Relaxed crystal structures

FeN (P63/mmc), relaxed in r2SCAN:
{"group": "P6_3/mmc", "cell": {"a": 2.819, "c": 5.039}, "sites": [["Fe", "2a", 0, 0, 0], ["N", "2c", "1/3", "2/3", 0.25]]}

Ti2FeN (P63/mmc), relaxed in r2SCAN:
{"group": "P6_3/mmc", "cell": {"a": 2.937, "c": 12.906}, "sites": [["N", "2a", 0, 0, 0], ["Ti", "4f", "1/3", "2/3", 0.0951], ["Fe", "2d", "1/3", "2/3", 0.75]]}

Nb2FeC (P63/mmc), no spin, relaxed in r2SCAN:
{"group": "P6_3/mmc", "cell": {"a": 3.071, "c": 12.87}, "sites": [["C", "2a", 0, 0, 0], ["Nb", "4f", "1/3", "2/3", 0.1003], ["Fe", "2d", "1/3", "2/3", 0.75]]}

Tc3Fe (P63/mmc), relaxed in r2SCAN:
{"group": "P6_3/mmc", "cell": {"a": 5.366, "c": 4.342}, "sites": [["Fe", "2c", "1/3", "2/3", 0.25], ["Tc", "6h", 0.8331, 0.6662, 0.25]]}

FeAs (P63/mmc), relaxed in r2SCAN:
{"group": "P6_3/mmc", "cell": {"a": 3.712, "c": 5.05}, "sites": [["Fe", "2a", 0, 0, 0], ["As", "2c", "1/3", "2/3", 0.25]]}
